Relaxed crystal structures

Sr2Ge3O8 (P63mc), relaxed in r2SCAN:
{"group": "P6_3mc", "cell": {"a": 5.882, "c": 11.393}, "sites": [["Sr", "2b", "1/3", "2/3", 0], ["Sr", "2b", "1/3", "2/3", 0.4117], ["Ge", "6c", 0.164, 0.836, 0.6949], ["O", "2a", 0, 0, 0.0996], ["O", "2b", "1/3", "2/3", 0.7879], ["O", "6c", 0.1524, 0.8476, 0.2787], ["O", "6c", 0.4783, 0.5217, 0.6063]]}

Sr2Pb3O8 (P63mc), relaxed in r2SCAN:
{"group": "P6_3mc", "cell": {"a": 6.776, "c": 11.1}, "sites": [["Sr", "2b", "1/3", "2/3", 0], ["Sr", "2b", "1/3", "2/3", 0.3806], ["Pb", "6c", 0.1647, 0.8353, 0.6653], ["O", "2a", 0, 0, 0.062], ["O", "2b", "1/3", "2/3", 0.7743], ["O", "6c", 0.1628, 0.8372, 0.2536], ["O", "6c", 0.474, 0.526, 0.557]]}

Ca2Sn3O8 (P63mc), relaxed in r2SCAN:
{"group": "P6_3mc", "cell": {"a": 6.391, "c": 10.432}, "sites": [["Ca", "2b", "1/3", "2/3", 0], ["Ca", "2b", "1/3", "2/3", 0.3845], ["Sn", "6c", 0.1643, 0.8357, 0.6693], ["O", "2a", 0, 0, 0.065], ["O", "2b", "1/3", "2/3", 0.7772], ["O", "6c", 0.161, 0.839, 0.2626], ["O", "6c", 0.4765, 0.5235, 0.5597]]}

Ba2Sn3O8 (P63mc), relaxed in r2SCAN:
{"group": "P6_3mc", "cell": {"a": 6.445, "c": 12.179}, "sites": [["Ba", "2b", "1/3", "2/3", 0], ["Ba", "2b", "1/3", "2/3", 0.4028], ["Sn", "6c", 0.1647, 0.8353, 0.69], ["O", "2a", 0, 0, 0.0971], ["O", "2b", "1/3", "2/3", 0.7824], ["O", "6c", 0.1539, 0.8461, 0.274], ["O", "6c", 0.4766, 0.5234, 0.5989]]}
